Relaxed structures from a DFT study of Hf on Zn's site in Zn2SnO4 (P4122)

They can include metastable forms and reference structures, such as a clean host or a free molecule. Learned potentials proposed many of the starting structures, and made any amorphous part.

A periodic cell (HfO64Sn16Zn31, charge +2), relaxed in r2SCAN:
112
Lattice="6.133 6.133 -8.6148 6.133 -6.133 -8.6148 -6.133 6.133 -8.6148" pbc="T T T"
O 6.045 4.618 -23.666
Zn 4.66 6.125 -23.596
O 4.56 3.217 -21.631
O 4.561 6.082 -21.569
O 7.711 3.211 -21.462
Sn 3.068 4.699 -21.529
Zn 6.138 4.762 -21.535
O 2.949 4.552 -19.455
Sn 7.558 3.076 -19.398
O 6.196 4.575 -19.445
O 2.913 1.563 -19.295
O 6.188 1.569 -19.321
O 9.064 1.584 -19.278
O 2.918 7.721 -19.296
Zn 4.604 4.604 -18.297
O 1.522 2.872 -17.316
O 7.706 2.943 -17.315
O 1.567 6.184 -17.291
O 1.577 9.059 -17.31
O 4.576 0.036 -17.18
O 1.565 0.069 -17.228
O 10.7 0.069 -17.235
Sn 3.147 1.439 -17.243
Zn 6.132 1.363 -17.23
Sn 9.119 1.438 -17.219
O 4.566 6.198 -17.168
Sn 3.067 7.565 -17.227
O 4.559 2.943 -17.148
Zn 7.658 4.604 -16.165
Zn 1.562 4.609 -16.133
Zn 1.579 10.619 -16.098
O -0.055 1.577 -15.174
O 3.199 1.583 -15.185
O 9.352 1.563 -15.167
O 3.207 7.715 -15.158
Zn 4.768 -0.005 -15.063
O 6.076 1.569 -15.141
Sn 4.705 3.075 -15.065
Zn 4.753 6.143 -15.076
Zn -1.377 6.156 -15.077
O -0.055 7.714 -15.136
Sn -1.43 9.208 -15.088
O 3.214 -1.574 -14.988
O 6.077 -1.566 -15.012
O 9.338 -1.559 -14.992
Sn -1.478 3.1 -15.043
O 3.199 4.548 -14.998
O -0.075 4.554 -15.034
O 6.067 4.575 -15.017
Zn 1.607 1.566 -13.954
Zn 7.66 1.562 -13.968
Zn 1.562 7.692 -14.007
O 4.563 -2.922 -13.002
O 4.566 -0.054 -12.974
O -1.59 3.197 -13.003
O 4.552 3.21 -13
O -1.573 6.071 -12.989
O 4.566 6.074 -12.969
Sn 3.069 -1.431 -12.917
Zn 6.131 -1.364 -12.925
O 1.566 -0.059 -12.877
O 7.704 -0.061 -12.859
Sn 3.061 4.702 -12.93
Zn 0 4.769 -12.922
Zn 6.125 4.761 -12.926
O 1.565 6.079 -12.874
O 7.721 -2.936 -12.846
O 1.566 3.211 -12.846
O 7.703 3.217 -12.832
Zn -1.528 7.695 -11.881
Zn 4.525 7.699 -11.892
Zn -1.564 1.563 -11.814
Zn 4.569 1.558 -11.84
O -3.208 4.573 -10.855
O 2.916 4.56 -10.86
Sn 7.61 -3.033 -10.807
O 2.931 -1.584 -10.849
O 6.206 -1.58 -10.814
Zn 1.377 0.009 -10.77
Zn 7.508 0.022 -10.77
Sn 1.425 3.065 -10.77
Sn 7.561 3.074 -10.759
O 0.054 4.566 -10.835
O 6.218 4.617 -10.796
Zn 1.362 6.128 -10.785
O 6.187 -4.557 -10.674
O 0.056 1.567 -10.714
O 2.924 1.582 -10.689
O 6.186 1.581 -10.711
Zn 4.551 4.485 -9.75
Zn 4.57 -1.524 -9.716
Zn -1.548 4.546 -9.697
O 1.564 0.065 -8.679
O 1.58 2.926 -8.703
O 1.555 6.169 -8.667
Hf 6.131 -4.804 -8.616
O 4.563 0.051 -8.557
Zn -0.001 1.38 -8.616
Sn 3.063 1.431 -8.621
Zn 6.132 1.367 -8.616
O 4.61 -3.26 -8.533
O -1.582 2.926 -8.53
O 4.554 2.925 -8.537
Zn 1.545 4.546 -7.536
O 3.214 1.588 -6.552
O -0.058 1.567 -6.518
Sn -1.427 3.065 -6.463
O 3.182 -1.582 -6.392
Zn 1.562 1.562 -5.419
Sn 3.062 -1.434 -4.318
O 1.569 -0.051 -4.279
Zn 1.471 -0.009 -2.252

A periodic cell (HfO64Sn16Zn31, charge +2), relaxed in r2SCAN:
112
Lattice="6.133 6.133 -8.6148 6.133 -6.133 -8.6148 -6.133 6.133 -8.6148" pbc="T T T"
Zn 4.674 6.094 -23.703
O 6.075 4.585 -23.625
O 4.556 3.208 -21.623
O 4.582 6.073 -21.596
Zn 6.093 4.679 -21.517
O 7.707 3.21 -21.448
Zn 4.555 7.692 -20.452
O 2.928 4.56 -19.464
Sn 7.561 3.063 -19.375
O 6.198 4.573 -19.443
O 2.925 1.579 -19.331
O 6.187 1.565 -19.323
O 9.059 1.578 -19.302
O 2.93 7.716 -19.301
Zn 4.567 4.584 -18.31
O 7.701 0.052 -17.286
Sn 3.078 1.434 -17.294
O 1.573 2.913 -17.312
O 7.712 2.925 -17.309
O 1.57 6.2 -17.291
O 1.582 9.058 -17.315
O 1.562 0.081 -17.239
O 4.559 0.058 -17.158
O 10.705 0.063 -17.167
Zn 6.138 1.365 -17.226
Sn 9.196 1.43 -17.234
O 4.568 6.19 -17.173
Zn 0.005 7.509 -17.231
Sn 3.07 7.57 -17.232
O 4.541 2.921 -17.133
Zn 1.549 4.599 -16.183
Zn 1.558 10.678 -16.158
O 3.145 1.585 -15.159
O 9.343 1.573 -15.16
O 3.216 7.709 -15.159
Zn 4.8 -0.033 -15.08
O -0.058 1.574 -15.07
O 6.048 1.566 -15.125
Sn -1.5 3.101 -15.087
Sn 4.731 3.102 -15.084
Zn -1.364 6.145 -15.073
Zn 4.766 6.156 -15.08
O -0.048 7.701 -15.128
Sn -1.427 9.197 -15.08
O 3.21 -1.574 -14.98
O 6.085 -1.572 -15.011
O 9.342 -1.577 -14.99
O -0.05 4.526 -15.009
O 3.179 4.518 -14.982
O 6.083 4.594 -15.016
Hf 1.561 1.563 -13.991
Zn 7.681 1.569 -13.989
Zn 1.568 7.684 -14.009
O 4.58 -2.945 -13.008
O 4.523 -0.05 -12.984
O -1.574 3.21 -13.018
O 4.516 3.183 -13.023
O -1.573 6.086 -12.983
O 4.587 6.086 -12.983
Sn 3.1 -1.502 -12.91
Zn 6.141 -1.364 -12.922
Sn 9.196 -1.43 -12.919
O 1.576 -0.058 -12.925
O 7.701 -0.049 -12.872
Sn 3.1 4.729 -12.917
Zn -0.033 4.8 -12.913
Zn 6.149 4.769 -12.92
O 1.567 6.048 -12.875
O 7.712 -2.915 -12.841
O 1.589 3.142 -12.834
O 7.708 3.217 -12.838
Zn -1.552 7.7 -11.859
Zn 4.59 1.558 -11.819
O 2.914 -1.559 -10.856
O 2.923 4.542 -10.865
Sn 7.562 -3.055 -10.782
O 6.185 -1.557 -10.829
Zn 7.514 0.009 -10.77
O 0.084 1.559 -10.753
Sn 7.565 3.066 -10.766
O -3.209 4.568 -10.847
O 0.064 4.561 -10.841
O 6.191 4.57 -10.828
Zn 1.372 6.139 -10.772
O 6.2 -4.566 -10.729
Zn 1.38 -0.023 -10.695
O 2.914 1.571 -10.682
O 6.194 1.567 -10.711
Sn 1.435 3.075 -10.703
Zn 4.581 -1.551 -9.691
Zn -1.562 4.569 -9.696
Zn 4.587 4.566 -9.689
Zn 6.111 -4.758 -8.687
O 1.571 0.066 -8.651
O 1.58 2.923 -8.668
O 4.572 0.051 -8.553
Zn 0 1.367 -8.609
Sn 3.079 1.432 -8.6
O 4.574 -3.22 -8.525
O -1.563 2.925 -8.539
O 4.56 2.928 -8.533
Zn 1.559 -1.55 -7.539
Zn 1.566 4.575 -7.522
O -0.047 1.569 -6.52
O 3.22 1.579 -6.54
Sn -1.419 3.061 -6.47
O 3.191 -1.55 -6.377
Zn 1.569 1.569 -5.387
Sn 3.062 -1.421 -4.302
O 1.569 -0.048 -4.253
Zn -1.55 1.558 -3.227
Zn 1.373 -0.002 -2.162

A periodic cell (HfO160Sn40Zn79, charge +2), relaxed in r2SCAN:
280
Lattice="6.133 12.266 -8.6148 6.133 12.266 8.6148 12.266 -6.133 -8.6148" pbc="T T T"
O 18.343 7.708 -15.171
Zn 16.92 6.127 -14.967
O 16.825 3.216 -13.011
O 16.81 9.326 -12.993
Sn 15.317 4.683 -12.898
O 13.83 6.07 -12.865
O 16.819 6.074 -12.944
Zn 18.396 10.898 -12.905
O 13.848 9.336 -12.837
O 19.965 9.338 -12.844
Zn 16.834 7.691 -11.801
Zn 13.649 0.014 -10.777
Sn 13.691 3.06 -10.763
O 15.188 4.547 -10.839
O 12.321 4.561 -10.823
Zn 13.634 6.125 -10.758
Sn 13.698 9.193 -10.762
Sn 19.831 9.196 -10.764
O 12.329 10.696 -10.828
O 15.192 10.684 -10.844
O 18.454 10.693 -10.823
Zn 19.772 12.26 -10.766
O 12.321 1.556 -10.712
O 15.192 1.573 -10.687
O 12.322 7.696 -10.713
O 15.186 7.704 -10.677
O 18.463 7.693 -10.713
O 18.456 13.822 -10.718
O 21.329 13.845 -10.686
Zn 10.7 4.575 -9.698
Zn 16.842 4.574 -9.688
Zn 10.727 10.677 -9.697
Zn 16.841 10.704 -9.685
O 13.836 0.047 -8.677
O 13.838 2.916 -8.696
O 13.833 6.186 -8.665
O 7.717 9.063 -8.698
O 13.841 9.054 -8.693
O 13.842 12.317 -8.666
O 19.963 12.32 -8.67
O 19.979 15.187 -8.702
Hf 12.265 -4.805 -8.614
O 10.697 0.044 -8.552
Zn 12.265 1.375 -8.613
Sn 15.334 1.436 -8.615
O 10.703 6.186 -8.56
O 16.835 6.19 -8.561
Zn 12.271 7.501 -8.611
Zn 18.401 7.505 -8.611
Sn 9.206 7.557 -8.615
Sn 15.331 7.561 -8.607
O 7.7 12.336 -8.605
O 10.719 12.305 -8.564
O 16.838 12.319 -8.558
Zn 12.303 13.636 -8.595
Zn 18.399 13.639 -8.613
Sn 15.343 13.694 -8.62
Sn 21.463 13.689 -8.616
O 10.692 2.922 -8.535
O 10.689 9.057 -8.527
O 16.82 9.056 -8.53
O 16.824 15.19 -8.532
Zn 13.829 -1.519 -7.513
Zn 7.691 4.57 -7.546
Zn 13.82 4.567 -7.543
Zn 7.704 10.616 -7.477
Zn 13.826 10.698 -7.539
Zn 19.951 10.701 -7.546
Zn 19.934 16.809 -7.531
O 9.327 13.85 -6.57
O 9.354 -4.573 -6.549
Zn 10.889 0.015 -6.452
O 9.345 1.569 -6.548
O 12.209 1.562 -6.517
O 15.475 1.575 -6.544
Sn 10.835 3.068 -6.465
Zn 10.889 6.126 -6.461
Zn 17.023 6.129 -6.465
O 6.08 7.724 -6.52
O 9.34 7.716 -6.546
O 12.209 7.692 -6.512
O 15.478 7.704 -6.536
O 18.338 7.695 -6.511
Sn 4.694 9.207 -6.464
Sn 10.842 9.192 -6.456
Sn 16.968 9.197 -6.463
Zn 17.022 12.264 -6.463
O 12.199 13.832 -6.516
O 15.471 13.836 -6.547
O 18.338 13.83 -6.513
O 21.606 13.853 -6.545
Sn 10.84 15.342 -6.452
Sn 16.96 15.328 -6.46
Zn 17.014 18.392 -6.463
Sn 10.787 -3.034 -6.417
O 9.315 -1.584 -6.374
O 12.195 -1.588 -6.414
O 9.338 4.552 -6.381
O 12.211 4.563 -6.405
O 15.474 4.555 -6.378
O 9.344 10.69 -6.375
O 12.21 10.697 -6.403
O 15.474 10.681 -6.374
O 18.342 10.696 -6.402
O 6.038 10.752 -6.436
Zn 10.901 12.259 -6.444
O 12.207 16.837 -6.407
O 15.466 16.817 -6.379
O 18.334 16.829 -6.401
O 21.598 16.841 -6.373
Zn 7.696 1.559 -5.394
Zn 13.829 1.558 -5.391
Zn 7.699 7.681 -5.387
Zn 13.827 7.683 -5.393
Zn 13.831 13.821 -5.387
Zn 19.956 13.818 -5.391
Zn 19.919 19.956 -5.358
Zn 7.742 13.826 -5.336
O 10.697 -0.066 -4.366
O 4.553 3.205 -4.396
O 10.69 3.202 -4.395
O 16.831 3.213 -4.384
O 4.576 6.081 -4.369
O 10.702 6.07 -4.361
O 10.691 9.339 -4.387
O 16.831 9.336 -4.381
O 10.691 12.211 -4.364
O 16.835 12.201 -4.353
O 10.676 15.467 -4.393
O 16.817 15.472 -4.391
O 10.698 18.338 -4.364
O 16.829 18.339 -4.366
Zn 6.13 -1.377 -4.307
Sn 9.187 -1.422 -4.288
O 7.69 -0.054 -4.251
O 13.827 -0.062 -4.261
Sn 9.201 4.696 -4.31
Sn 15.33 4.695 -4.315
Zn 6.143 4.754 -4.314
Zn 12.265 4.754 -4.311
O 7.703 6.073 -4.256
O 16.842 6.066 -4.344
Sn 9.2 10.828 -4.3
Sn 15.331 10.832 -4.31
Zn 6.129 10.88 -4.295
Zn 12.264 10.893 -4.306
Zn 18.397 10.898 -4.319
O 7.69 12.2 -4.266
O 13.831 12.203 -4.253
Sn 9.197 16.969 -4.304
Zn 12.267 17.026 -4.304
Sn 15.326 16.965 -4.31
Zn 18.388 17.02 -4.303
O 7.71 3.2 -4.226
O 13.846 3.202 -4.226
O 13.839 6.076 -4.246
O 7.703 9.344 -4.234
O 13.853 9.329 -4.221
O 19.988 9.327 -4.234
O 19.968 12.199 -4.249
O 13.837 15.47 -4.227
O 19.974 15.46 -4.221
O 13.831 18.345 -4.25
Zn 4.608 1.558 -3.258
Zn 16.788 7.69 -3.27
Zn 10.709 1.563 -3.237
Zn 4.579 7.696 -3.234
Zn 10.706 7.687 -3.235
Zn 10.711 13.825 -3.225
Zn 16.839 13.831 -3.238
Zn 16.843 19.949 -3.233
Zn 10.709 19.955 -3.238
Sn 7.57 3.061 -2.157
Sn 13.691 3.055 -2.159
O 2.951 4.55 -2.24
O 6.199 4.564 -2.217
O 9.059 4.55 -2.24
O 12.323 4.559 -2.209
O 15.188 4.555 -2.238
Zn 7.513 6.132 -2.158
Zn 13.626 6.12 -2.165
Sn 7.563 9.194 -2.157
Sn 13.69 9.205 -2.161
Sn 19.879 9.231 -2.196
O 6.19 10.696 -2.209
O 9.054 10.689 -2.238
O 12.325 10.704 -2.209
O 15.2 10.675 -2.234
O 18.472 10.678 -2.196
Zn 13.642 12.274 -2.158
Sn 13.698 15.334 -2.156
O 9.053 16.821 -2.239
O 12.322 16.836 -2.21
O 15.189 16.823 -2.24
Zn 13.64 18.4 -2.155
Sn 13.706 21.467 -2.153
Zn 7.506 -0.001 -2.146
O 2.91 1.56 -2.062
O 6.182 1.567 -2.085
O 9.059 1.569 -2.074
O 6.189 7.696 -2.103
O 9.061 7.71 -2.073
O 12.331 7.696 -2.097
O 18.455 7.706 -2.055
Zn 7.508 12.259 -2.145
O 9.056 13.84 -2.078
O 12.325 13.834 -2.102
O 15.194 13.84 -2.073
O 12.321 19.983 -2.096
O 15.196 19.987 -2.069
O 15.203 7.716 -2.04
Zn 16.828 4.479 -1.14
Zn 4.608 4.606 -1.082
Zn 10.7 4.569 -1.084
Zn 10.701 10.712 -1.083
Zn 16.836 10.742 -1.101
Zn 10.705 16.844 -1.084
O 1.522 2.871 -0.087
O 7.71 2.918 -0.084
O 7.691 6.188 -0.057
O 7.706 9.056 -0.088
O 13.844 9.083 -0.078
O 7.701 12.324 -0.052
O 13.833 12.329 -0.062
O 7.71 15.187 -0.082
O 13.844 15.192 -0.086
O 13.833 18.46 -0.057
Sn 3.156 1.437 -0.013
O 13.81 6.171 -0.048
O 16.832 6.202 -0.008
Zn 6.133 7.513 0
Zn 12.226 7.504 -0.02
Sn 9.19 7.561 -0.002
Sn 15.242 7.567 0.017
O 10.704 12.324 0.049
Zn 12.265 13.648 -0.005
Sn 9.204 13.697 -0.007
Sn 15.334 13.702 -0.005
Zn 12.269 19.767 -0.002
O 4.552 2.952 0.081
O 4.567 6.195 0.062
O 10.688 6.184 0.051
O 16.875 9.003 0.089
O 4.555 9.06 0.084
O 10.69 9.055 0.074
O 10.688 15.195 0.076
O 10.703 18.46 0.054
O 10.684 21.329 0.083
Zn 7.691 4.57 1.069
Zn 7.684 10.701 1.065
Zn 13.796 10.74 1.079
O 6.078 7.705 2.102
O 9.342 7.708 2.067
O 12.213 7.697 2.083
Sn 10.834 9.195 2.143
Zn 10.89 12.269 2.147
O 9.348 13.843 2.064
O 12.208 13.833 2.097
Sn 10.838 15.337 2.142
Zn 10.903 18.408 2.148
O 3.196 4.545 2.235
Zn 4.765 6.143 2.158
Sn 4.702 9.2 2.153
O 6.075 10.701 2.209
O 9.338 10.681 2.223
O 12.201 10.7 2.214
O 9.339 16.823 2.228
O 12.208 16.838 2.205
Zn 7.697 7.684 3.223
Zn 7.702 13.821 3.196
O 10.693 9.329 4.218
Sn 9.21 10.812 4.281
Zn 6.137 10.877 4.297
O 7.711 12.206 4.336
O 10.694 12.203 4.252
Sn 9.213 16.977 4.287
O 7.708 9.343 4.394
O 6.229 10.746 6.438
O 9.067 10.705 6.372
Zn 7.615 12.251 6.359

A periodic cell (HfO64Sn16Zn31, charge +2), relaxed in HSE06:
112
Lattice="6.133 6.133 -8.6148 6.133 -6.133 -8.6148 -6.133 6.133 -8.6148" pbc="T T T"
O 6.029 4.607 -23.663
Zn 4.652 6.126 -23.591
O 4.551 3.211 -21.637
O 4.554 6.067 -21.564
Sn 3.065 4.689 -21.53
Zn 6.138 4.748 -21.532
O 7.718 3.206 -21.45
Zn 4.572 7.689 -20.423
O 2.947 4.544 -19.47
Sn 7.568 3.077 -19.394
O 6.212 4.568 -19.44
O 2.91 1.571 -19.283
O 6.205 1.577 -19.326
O 9.063 1.593 -19.267
O 2.918 7.726 -19.284
Zn 4.605 4.607 -18.306
O 7.693 0.054 -17.277
O 1.531 2.882 -17.324
O 7.713 2.947 -17.319
O 1.572 6.202 -17.287
O 1.584 9.068 -17.315
O 1.576 0.079 -17.224
O 4.571 0.054 -17.185
O 10.688 0.078 -17.239
Sn 3.148 1.447 -17.244
Zn 6.132 1.377 -17.231
Sn 9.118 1.447 -17.218
O 4.559 6.211 -17.176
Sn 3.066 7.574 -17.227
O 4.551 2.948 -17.144
Zn 1.553 4.623 -16.127
Zn 1.569 10.624 -16.087
O -0.068 1.583 -15.166
O 3.201 1.592 -15.195
O 9.354 1.57 -15.178
O 3.203 7.72 -15.168
Zn 4.76 -0.004 -15.065
O 6.059 1.577 -15.136
Sn 4.696 3.076 -15.069
Zn 4.746 6.139 -15.079
Zn -1.38 6.155 -15.075
O -0.068 7.723 -15.132
Sn -1.439 9.208 -15.087
O 3.21 -1.583 -14.974
O 9.337 -1.565 -14.981
Sn -1.484 3.1 -15.041
O -0.089 4.546 -15.033
O 3.194 4.542 -14.99
O 6.052 4.567 -15.023
Zn 1.611 1.556 -13.957
Zn 7.656 1.556 -13.973
Zn 1.557 7.688 -14.003
O 4.554 -2.931 -13.008
O 4.559 -0.07 -12.972
O -1.597 3.19 -13.009
O 4.545 3.206 -13.013
O -1.577 6.058 -12.983
O 4.558 6.059 -12.968
Sn 3.07 -1.441 -12.915
Zn 6.129 -1.377 -12.929
O 1.573 -0.074 -12.879
O 7.708 -0.075 -12.864
Sn 3.06 4.692 -12.932
Zn 6.126 4.748 -12.93
Zn 0.001 4.755 -12.919
O 1.572 6.063 -12.876
O 7.727 -2.943 -12.84
O 1.576 3.202 -12.839
O 7.712 3.211 -12.825
Zn -1.526 7.689 -11.874
Zn 4.52 7.689 -11.89
Zn 4.574 1.555 -11.845
O 2.937 -1.59 -10.858
O -3.206 4.569 -10.865
O 2.921 4.55 -10.873
Sn 7.615 -3.031 -10.808
O 6.219 -1.586 -10.814
Zn 1.385 0.007 -10.768
Zn 7.511 0.022 -10.772
Sn 1.436 3.063 -10.771
Sn 7.571 3.074 -10.76
O 0.073 4.558 -10.831
O 6.235 4.607 -10.8
Zn 1.37 6.129 -10.783
O 6.199 -4.549 -10.681
O 0.073 1.573 -10.717
O 2.928 1.588 -10.68
O 6.199 1.59 -10.716
Zn 4.562 4.49 -9.761
Zn 4.577 -1.509 -9.721
Zn -1.54 4.553 -9.7
O 1.571 0.077 -8.671
O 1.587 2.933 -8.71
Hf 6.131 -4.794 -8.616
O 4.559 0.069 -8.56
Zn -0.001 1.39 -8.616
Sn 3.064 1.441 -8.621
Zn 6.132 1.382 -8.616
O 4.6 -3.25 -8.525
O -1.589 2.932 -8.522
O 4.547 2.934 -8.532
Zn 1.526 -1.526 -7.541
Zn 1.538 4.554 -7.532
O 3.213 1.593 -6.564
O -0.075 1.573 -6.516
Sn -1.438 3.063 -6.461
O 3.184 -1.59 -6.377
O -0.075 4.559 -6.402
Zn 1.559 1.555 -5.426
Sn 3.065 -1.443 -4.317
O 1.577 -0.066 -4.283
Zn 1.478 -0.007 -2.256

A periodic cell (HfO64Sn16Zn31, charge +1, net moment 1 μB), relaxed in HSE06:
112
Lattice="6.133 6.133 -8.6148 6.133 -6.133 -8.6148 -6.133 6.133 -8.6148" pbc="T T T"
O 6.027 4.609 -23.662
Zn 4.649 6.125 -23.587
O 4.548 3.211 -21.639
O 4.552 6.067 -21.563
O 7.713 3.207 -21.451
Zn 6.135 4.746 -21.534
Zn 4.569 7.69 -20.425
O 2.944 4.544 -19.468
Sn 7.562 3.073 -19.394
O 6.207 4.568 -19.443
O 2.906 1.567 -19.289
O 6.197 1.575 -19.327
O 9.059 1.589 -19.272
O 2.916 7.726 -19.287
Zn 4.601 4.607 -18.306
O 7.685 0.049 -17.281
O 1.526 2.881 -17.325
O 7.707 2.946 -17.319
O 1.567 6.2 -17.29
O 1.581 9.066 -17.318
O 4.571 0.049 -17.185
O 1.568 0.079 -17.228
O 10.688 0.079 -17.238
Sn 3.147 1.444 -17.246
Zn 6.128 1.376 -17.232
Sn 9.111 1.444 -17.22
O 4.557 6.211 -17.176
Sn 3.062 7.572 -17.228
O 4.549 2.946 -17.146
Zn 7.656 4.607 -16.158
Zn 1.552 4.619 -16.13
Zn 1.564 10.626 -16.092
O -0.07 1.578 -15.168
O 3.198 1.588 -15.194
O 9.35 1.567 -15.176
O 3.199 7.719 -15.168
Zn 4.756 -0.004 -15.066
O 6.059 1.575 -15.139
Sn 4.694 3.073 -15.072
Zn 4.744 6.14 -15.081
Zn -1.382 6.155 -15.077
O -0.07 7.723 -15.135
Sn -1.442 9.209 -15.089
O 3.204 -1.583 -14.978
O 9.331 -1.565 -14.983
Sn -1.485 3.098 -15.042
O -0.089 4.547 -15.033
O 3.192 4.543 -14.991
O 6.05 4.568 -15.022
Zn 1.607 1.556 -13.959
Zn 7.656 1.555 -13.974
Zn 1.553 7.689 -14.003
O 4.55 -2.93 -13.011
O 4.557 -0.069 -12.974
O -1.598 3.192 -13.01
O 4.544 3.207 -13.014
O -1.58 6.057 -12.988
O 4.556 6.06 -12.972
Sn 3.066 -1.439 -12.917
Zn 6.126 -1.378 -12.931
Sn 9.195 -1.444 -12.915
O 1.568 -0.073 -12.879
O 7.704 -0.076 -12.863
Sn 3.058 4.694 -12.933
Zn 6.122 4.745 -12.931
Zn -0.002 4.755 -12.92
O 1.567 6.064 -12.877
O 7.721 -2.942 -12.843
O 1.574 3.203 -12.839
O 7.708 3.211 -12.827
Zn -1.533 7.688 -11.877
Zn 4.518 7.689 -11.892
Zn 4.571 1.556 -11.848
O 2.931 -1.59 -10.859
O -3.207 4.568 -10.865
O 2.92 4.55 -10.872
Sn 7.611 -3.032 -10.811
O 6.212 -1.585 -10.818
Zn 1.38 0.007 -10.77
Zn 7.507 0.022 -10.773
Sn 1.433 3.063 -10.772
Sn 7.567 3.076 -10.762
O 0.068 4.558 -10.834
O 6.23 4.608 -10.803
Zn 1.367 6.129 -10.785
O 6.195 -4.554 -10.683
O 0.067 1.574 -10.717
O 2.926 1.586 -10.683
O 6.195 1.589 -10.716
Zn 4.559 4.493 -9.758
Zn 4.572 -1.513 -9.721
Zn -1.543 4.552 -9.701
O 1.567 0.077 -8.674
O 1.583 2.931 -8.712
Hf 6.128 -4.794 -8.617
O 4.556 0.068 -8.56
Zn -0.005 1.391 -8.618
Sn 3.06 1.439 -8.624
Zn 6.129 1.383 -8.618
O 4.598 -3.252 -8.528
O -1.592 2.93 -8.523
O 4.543 2.932 -8.533
Zn 1.535 4.552 -7.535
O 3.209 1.593 -6.565
O -0.077 1.574 -6.519
Sn -1.442 3.064 -6.464
O 3.181 -1.59 -6.381
O -0.077 4.558 -6.402
Zn 1.555 1.556 -5.426
Sn 3.06 -1.443 -4.317
O 1.572 -0.066 -4.287
Zn 1.475 -0.008 -2.264

A periodic cell (HfO64Sn16Zn31, charge +2), relaxed in DD-RSH-CAM:
112
Lattice="6.133 6.133 -8.6148 6.133 -6.133 -8.6148 -6.133 6.133 -8.6148" pbc="T T T"
O 6.017 4.598 -23.662
Zn 4.643 6.123 -23.592
O 4.543 3.212 -21.649
O 4.547 6.05 -21.564
Sn 3.069 4.679 -21.535
Zn 6.136 4.736 -21.532
O 7.727 3.208 -21.433
O 2.949 4.535 -19.482
Sn 7.579 3.072 -19.391
O 6.229 4.559 -19.438
O 2.913 1.577 -19.274
O 6.221 1.582 -19.328
O 9.068 1.596 -19.259
O 2.92 7.735 -19.276
Zn 4.612 4.613 -18.301
O 7.701 0.072 -17.275
O 1.537 2.879 -17.337
O 7.72 2.945 -17.332
O 1.579 6.221 -17.284
O 1.591 9.065 -17.336
O 1.576 0.105 -17.224
O 4.562 0.072 -17.187
O 10.688 0.107 -17.239
Zn 6.132 1.387 -17.231
Sn 3.144 1.458 -17.244
Sn 9.118 1.458 -17.219
O 4.55 6.232 -17.179
Sn 3.066 7.586 -17.227
O 4.543 2.944 -17.13
Zn 7.651 4.613 -16.161
Zn 1.55 4.631 -16.126
Zn 1.562 10.628 -16.097
O -0.085 1.59 -15.168
O 3.196 1.596 -15.205
O 9.351 1.577 -15.189
O 3.2 7.728 -15.18
Zn 4.749 -0.005 -15.064
O 6.042 1.583 -15.134
Sn 4.685 3.072 -15.071
Zn 4.735 6.141 -15.08
Zn -1.392 6.155 -15.076
O -0.087 7.73 -15.13
Sn -1.45 9.21 -15.083
O 3.205 -1.591 -14.967
O 9.335 -1.571 -14.974
Sn -1.494 3.097 -15.041
O -0.106 4.54 -15.035
O 3.195 4.535 -14.977
O 6.033 4.559 -15.024
Zn 7.648 1.55 -13.967
Zn 1.55 7.685 -14
Zn 1.605 1.552 -13.949
O 4.544 -2.928 -13.025
O 4.551 -0.089 -12.969
O -1.605 3.195 -13.023
O 4.537 3.208 -13.029
O -1.586 6.036 -12.983
O 4.55 6.039 -12.968
Sn 3.07 -1.452 -12.919
Zn 6.129 -1.388 -12.929
O 1.581 -0.093 -12.88
O 7.718 -0.097 -12.865
Zn 0.002 4.745 -12.918
Sn 3.06 4.681 -12.928
Zn 6.128 4.736 -12.93
O 1.58 6.045 -12.879
O 7.736 -2.938 -12.823
O 1.586 3.204 -12.823
O 7.721 3.211 -12.814
Zn -1.516 7.682 -11.881
Zn 4.526 7.685 -11.899
Zn -1.552 1.553 -11.813
Zn 4.581 1.552 -11.847
O 2.936 -1.598 -10.871
O 2.925 4.542 -10.88
O -3.204 4.562 -10.875
Sn 7.625 -3.037 -10.805
O 6.237 -1.594 -10.813
Zn 1.395 0.008 -10.767
Zn 7.523 0.022 -10.771
Sn 1.448 3.064 -10.77
Sn 7.581 3.077 -10.764
O 0.089 4.552 -10.829
O 6.246 4.598 -10.8
Zn 1.382 6.128 -10.784
O 6.216 -4.544 -10.68
O 0.09 1.582 -10.718
O 2.93 1.595 -10.667
O 6.218 1.597 -10.717
Zn 4.569 4.496 -9.75
Zn 4.582 -1.503 -9.722
Zn -1.534 4.556 -9.695
O 1.581 0.099 -8.669
O 1.596 2.929 -8.725
Hf 6.133 -4.771 -8.617
O 4.552 0.087 -8.563
Zn -0.001 1.402 -8.616
Zn 6.132 1.395 -8.616
Sn 3.066 1.453 -8.62
O 4.594 -3.255 -8.51
O -1.597 2.929 -8.508
O 4.54 2.932 -8.512
Zn 1.531 4.556 -7.539
O 3.211 1.602 -6.572
O -0.092 1.582 -6.514
Sn -1.45 3.064 -6.463
O 3.181 -1.597 -6.366
O -0.092 4.552 -6.404
Zn 1.551 1.553 -5.419
Sn 3.062 -1.454 -4.313
O 1.584 -0.083 -4.283
Zn 1.488 -0.01 -2.256
